Relaxed structures: Fm-3m ZrB12(110) on Fm-3m HfO2(110)

1 cell of ZrB12(110) on 2 of HfO2(110), with [1-10] along [001]; the film is strained by −3.6% and −3.6% in the plane and +0.7% along its normal. The learned potential PET-MAD placed the film on the substrate, for up to three pairs of terminations. DFT then relaxed up to 6 Å on each side of the interface, with the rest of the substrate held and the rest of the film rigid, and the same atoms of each slab alone.

The strained slab of Fm-3m ZrB12(110) alone (48 B and 4 Zr atoms), relaxed in r2SCAN+rVV10:
52
Lattice="0 5.0379 0 -7.1247 0 0 0 0 23.04" pbc="T T F"
B -2.667 0.071 6.606
B -1.043 0.073 6.603
B -0.419 1.607 6.635
B -6.3 2.63 6.629
B -4.543 2.63 6.607
B -5.419 3.994 6.554
B -3.304 1.61 6.659
B -6.849 4.31 7.333
B -3.982 4.305 7.33
B -1.857 1.343 7.55
B -5.415 0.08 7.939
B -5.408 1.754 7.924
Zr -1.847 3.57 8.356
B -6.706 4.315 9.077
B -4.117 4.311 9.076
B -6.307 2.583 9.245
B -4.517 2.582 9.248
B -1.85 1.29 9.291
B -3.008 0.133 10.027
B -0.692 0.134 10.028
B -3.251 1.842 10.117
B -0.449 1.844 10.115
B -5.412 3.748 10.107
B -1.849 2.666 10.804
B -1.85 4.325 10.963
Zr -5.412 1.092 11.224
B -0.61 0.215 11.849
B -5.411 3.589 11.818
B -3.09 0.216 11.851
B -3.086 1.932 11.853
B -0.612 1.931 11.853
B -1.849 1.07 12.705
B -6.597 2.725 12.75
B -4.224 2.726 12.749
B -6.594 4.459 12.744
B -4.228 4.459 12.745
Zr -1.848 3.591 13.605
B -5.411 0.242 13.704
B -5.41 1.901 13.7
B -1.85 1.072 14.347
B -6.684 2.731 14.575
B -4.139 2.732 14.576
B -6.691 4.452 14.571
B -4.133 4.451 14.572
B -2.889 0.208 15.431
B -0.81 0.211 15.431
B -2.891 1.933 15.433
B -0.806 1.934 15.435
B -5.414 3.604 15.434
Zr -5.409 1.074 15.927
B -1.85 2.815 16.441
B -1.846 4.372 16.443

The interface (48 B, 22 Hf, 44 O and 4 Zr atoms), relaxed in r2SCAN+rVV10:
118
Lattice="0 5.0379 0 -7.1247 0 0 0 0 43.2" pbc="T T F"
O -5.343 1.212 6.945
O -1.781 1.212 6.945
O -5.343 3.824 6.942
O -1.781 3.824 6.942
Hf -7.124 5.034 7.2
Hf -3.561 5.034 7.2
Hf -5.342 2.517 8.597
Hf -1.779 2.517 8.597
O -7.124 1.262 8.769
O -3.561 1.262 8.769
O -7.123 3.763 8.768
O -3.56 3.763 8.768
O -5.343 1.262 10.549
O -1.78 1.262 10.549
O -5.343 3.783 10.549
O -1.781 3.783 10.549
Hf -3.563 0 10.621
Hf -0.001 0 10.621
O -3.562 1.26 12.335
O 0 1.26 12.335
Hf -5.343 2.519 12.335
Hf -1.781 2.519 12.335
O -3.562 3.779 12.335
O 0 3.779 12.335
Hf -3.562 0 14.116
Hf 0 0 14.116
O -5.343 1.26 14.116
O -1.781 1.26 14.116
O -5.343 3.779 14.116
O -1.781 3.779 14.116
O -3.562 1.26 15.897
O 0 1.26 15.897
Hf -5.343 2.519 15.897
Hf -1.781 2.519 15.897
O -3.562 3.779 15.897
O 0 3.779 15.897
Hf -3.562 0 17.678
Hf 0 0 17.678
O -5.343 1.26 17.678
O -1.781 1.26 17.678
O -5.343 3.779 17.678
O -1.781 3.779 17.678
O -3.562 1.26 19.459
O 0 1.26 19.459
Hf -5.343 2.519 19.459
Hf -1.781 2.519 19.459
O -3.562 3.779 19.459
O 0 3.779 19.459
O -5.338 1.118 21.226
O -1.774 3.645 21.25
Hf -3.561 5.019 21.24
Hf -0.002 5.021 21.248
O -1.787 1.129 21.279
O -5.352 3.639 21.262
O -7.084 1.376 23.042
Hf -5.347 2.521 23.043
O -3.559 3.909 23.036
O -3.604 1.377 23.067
Hf -1.779 2.521 23.062
O -0.007 3.908 23.062
O -1.768 1.094 24.679
O -1.808 3.622 24.805
O -5.329 3.652 24.826
Hf -7.058 5.018 24.843
Hf -3.626 5.027 24.815
O -5.354 1.189 24.911
B -1.786 0.805 26.171
B -1.791 4.083 26.193
Zr -5.349 2.5 26.75
B -2.959 1.584 27.29
B -0.619 1.581 27.294
B -2.767 3.308 27.437
B -0.809 3.307 27.433
B -5.355 4.736 27.53
B -6.553 0.795 28.221
B -4.151 0.795 28.218
B -6.727 4.126 28.346
B -3.979 4.127 28.343
B -1.79 2.282 28.43
B -5.352 1.677 29.103
B -5.352 3.328 29.058
Zr -1.79 4.935 29.36
B -6.482 0.801 30.096
B -4.222 0.801 30.095
B -1.79 2.354 30.122
B -6.543 4.083 30.12
B -4.161 4.083 30.119
B -3.06 1.549 30.996
B -0.52 1.548 30.996
B -3.017 3.28 30.991
B -0.562 3.28 30.99
B -5.352 4.918 31.058
B -1.791 0.713 31.891
Zr -5.354 2.422 31.886
B -1.787 4.134 31.892
B -3.083 1.563 32.757
B -0.499 1.561 32.757
B -3.077 3.284 32.759
B -0.502 3.281 32.758
B -5.353 4.938 32.762
B -1.79 2.417 33.484
B -6.464 0.805 33.724
B -4.24 0.805 33.721
B -6.468 4.037 33.723
B -4.235 4.039 33.723
Zr -1.791 4.936 34.495
B -5.35 1.563 34.941
B -5.351 3.277 34.934
B -1.793 2.416 35.076
B -6.76 0.771 35.597
B -3.943 0.77 35.59
B -6.762 4.072 35.583
B -3.945 4.073 35.591
B -5.351 4.941 35.979
B -0.952 3.318 36.248
B -2.628 1.526 36.253
B -0.954 1.528 36.253
B -2.627 3.315 36.252

The strained slab of Fm-3m ZrB12(110) alone (48 B and 4 Zr atoms), relaxed in r2SCAN+rVV10:
52
Lattice="0 5.0379 0 -7.1247 0 0 0 0 23.04" pbc="T T F"
B -1.802 0.811 6.642
B -1.791 4.291 6.617
Zr -5.364 2.535 7.005
B -3.019 1.657 7.484
B -0.579 1.65 7.49
B -2.79 3.325 7.6
B -0.801 3.32 7.599
B -5.359 4.791 7.592
B -6.504 0.832 8.376
B -4.215 0.835 8.373
B -6.697 4.159 8.463
B -4.02 4.162 8.465
B -1.798 2.338 8.604
B -5.359 3.358 9.242
B -5.359 1.719 9.305
Zr -1.794 4.994 9.394
B -6.519 0.837 10.234
B -4.199 0.836 10.231
B -6.557 4.13 10.25
B -1.797 2.419 10.269
B -4.161 4.128 10.251
B -3.055 1.591 11.138
B -0.54 1.592 11.139
B -3.029 3.327 11.138
B -0.565 3.328 11.135
B -5.359 4.974 11.187
B -1.798 0.756 12.031
Zr -5.362 2.465 12.027
B -1.794 4.176 12.033
B -3.09 1.606 12.897
B -0.506 1.604 12.897
B -3.084 3.327 12.9
B -0.51 3.324 12.899
B -5.36 4.981 12.902
B -1.797 2.46 13.625
B -6.471 0.848 13.864
B -4.248 0.848 13.862
B -6.475 4.08 13.863
B -4.243 4.082 13.864
Zr -1.798 4.979 14.635
B -5.357 1.606 15.082
B -5.358 3.32 15.075
B -1.8 2.459 15.216
B -6.767 0.814 15.737
B -3.95 0.813 15.73
B -6.77 4.115 15.723
B -3.952 4.116 15.731
B -5.358 4.984 16.12
B -2.635 1.568 16.393
B -0.961 1.571 16.393
B -2.634 3.358 16.392
B -0.959 3.361 16.388

The interface (48 B, 22 Hf, 44 O and 4 Zr atoms), relaxed in r2SCAN+rVV10:
118
Lattice="0 5.0379 0 -7.1247 0 0 0 0 43.2" pbc="T T F"
O -5.343 1.212 6.514
O -1.781 1.212 6.514
O -5.343 3.824 6.511
O -1.781 3.824 6.511
Hf -7.124 5.034 6.768
Hf -3.561 5.034 6.768
Hf -5.342 2.517 8.166
Hf -1.779 2.517 8.166
O -7.124 1.262 8.338
O -3.561 1.262 8.338
O -7.123 3.763 8.337
O -3.56 3.763 8.337
O -5.343 1.262 10.118
O -1.78 1.262 10.118
O -5.343 3.783 10.118
O -1.781 3.783 10.118
Hf -3.563 0 10.19
Hf -0.001 0 10.19
O -3.562 1.26 11.903
O 0 1.26 11.903
Hf -5.343 2.519 11.903
Hf -1.781 2.519 11.903
O -3.562 3.779 11.903
O 0 3.779 11.903
Hf -3.562 0 13.685
Hf 0 0 13.685
O -5.343 1.26 13.685
O -1.781 1.26 13.685
O -5.343 3.779 13.685
O -1.781 3.779 13.685
O -3.562 1.26 15.466
O 0 1.26 15.466
Hf -5.343 2.519 15.466
Hf -1.781 2.519 15.466
O -3.562 3.779 15.466
O 0 3.779 15.466
Hf -3.562 0 17.247
Hf 0 0 17.247
O -5.343 1.26 17.247
O -1.781 1.26 17.247
O -5.343 3.779 17.247
O -1.781 3.779 17.247
O -3.562 1.26 19.028
O 0 1.26 19.028
Hf -5.343 2.519 19.028
Hf -1.781 2.519 19.028
O -3.562 3.779 19.028
O 0 3.779 19.028
O -1.773 3.84 20.735
Hf -7.12 0.031 20.829
Hf -3.564 0.017 20.812
O -5.351 1.341 20.759
O -1.773 1.315 20.876
O -5.353 3.865 20.917
O -7.019 1.238 22.627
O -3.661 1.254 22.574
Hf -1.777 2.49 22.592
Hf -5.373 2.592 22.643
O -3.398 3.755 22.615
O -0.181 3.778 22.67
O -5.353 4.016 24.153
Hf -3.592 0.044 24.303
O -1.789 1.324 24.343
Hf -0.02 0.002 24.459
O -5.303 1.442 24.456
O -1.807 3.885 24.738
B -5.044 1.638 25.829
B -1.879 1.563 25.982
B -1.395 3.264 26.019
B -3.623 0.759 26.495
B -6.194 2.555 26.662
B -0.308 1.01 26.829
B -0.124 4.166 26.814
Zr -3.69 2.857 27.55
B -6.172 3.517 28.071
B -1.422 3.588 28.051
B -3.793 0.449 28.177
B -6.494 1.8 28.237
B -1.22 1.832 28.295
B -5.008 4.402 28.965
B -2.568 4.442 28.991
B -5.2 1.052 29.094
B -2.462 1.095 29.134
B -0.254 2.929 29.174
B -3.835 1.929 29.811
B -3.807 3.579 29.901
Zr -0.287 0.337 30.22
B -0.253 2.859 30.843
B -5.027 4.471 30.815
B -2.618 4.478 30.817
B -5.033 1.181 30.871
B -2.632 1.182 30.874
B -1.457 1.977 31.719
B -1.456 3.705 31.718
B -3.824 0.319 31.76
B -6.185 1.981 31.759
B -6.187 3.7 31.76
Zr -3.8 2.845 32.45
B -0.265 1.138 32.665
B -0.266 4.546 32.665
B -3.85 0.317 33.422
B -1.533 1.985 33.489
B -1.53 3.7 33.493
B -6.164 1.982 33.595
B -6.168 3.703 33.598
B -4.936 1.197 34.435
B -2.758 1.23 34.371
B -4.944 4.489 34.44
B -2.754 4.453 34.376
B -0.306 2.839 34.491
Zr -0.341 0.325 34.983
B -3.912 1.863 35.757
B -3.912 3.821 35.757
B -1.319 2.842 35.939
B -5.067 0.326 35.963
B -2.287 1.3 36.142
B -2.288 4.388 36.149
B -3.61 0.323 36.723

The strained slab of Fm-3m ZrB12(110) alone (48 B and 4 Zr atoms), relaxed in r2SCAN+rVV10:
52
Lattice="0 5.0379 0 -7.1247 0 0 0 0 24" pbc="T T F"
B -0.023 2.886 6.606
B -5.823 1.912 7.168
B -5.824 3.861 7.168
B -1.485 2.886 7.327
B -4.83 0.368 7.355
B -0.321 1.319 7.534
B -0.321 4.454 7.534
Zr -3.806 2.886 8.325
B -3.86 0.367 8.834
B -6.307 1.973 8.931
B -1.348 2.01 8.857
B -6.307 3.802 8.932
B -1.347 3.764 8.857
B -2.581 1.23 9.718
B -2.581 4.543 9.718
B -5.094 1.228 9.807
B -5.095 4.545 9.807
B -0.248 2.886 9.873
B -3.817 2.074 10.651
B -3.817 3.7 10.651
Zr -0.209 0.368 10.893
B -2.595 1.233 11.537
B -0.237 2.886 11.543
B -2.593 4.541 11.536
B -5.028 1.23 11.59
B -5.031 4.543 11.589
B -1.441 2.023 12.423
B -1.44 3.752 12.422
B -3.808 0.365 12.464
B -6.169 2.027 12.464
B -6.171 3.746 12.464
Zr -3.785 2.891 13.154
B -0.249 1.185 13.37
B -0.25 4.593 13.369
B -3.834 0.363 14.127
B -1.517 2.032 14.193
B -1.514 3.746 14.197
B -6.148 2.029 14.299
B -6.152 3.749 14.302
B -4.92 1.244 15.14
B -2.742 1.276 15.075
B -4.928 4.535 15.144
B -2.738 4.499 15.08
B -0.29 2.886 15.195
Zr -0.325 0.372 15.687
B -3.896 1.909 16.461
B -3.896 3.867 16.461
B -1.304 2.889 16.643
B -5.051 0.373 16.667
B -2.271 1.347 16.846
B -2.272 4.434 16.853
B -3.595 0.369 17.427
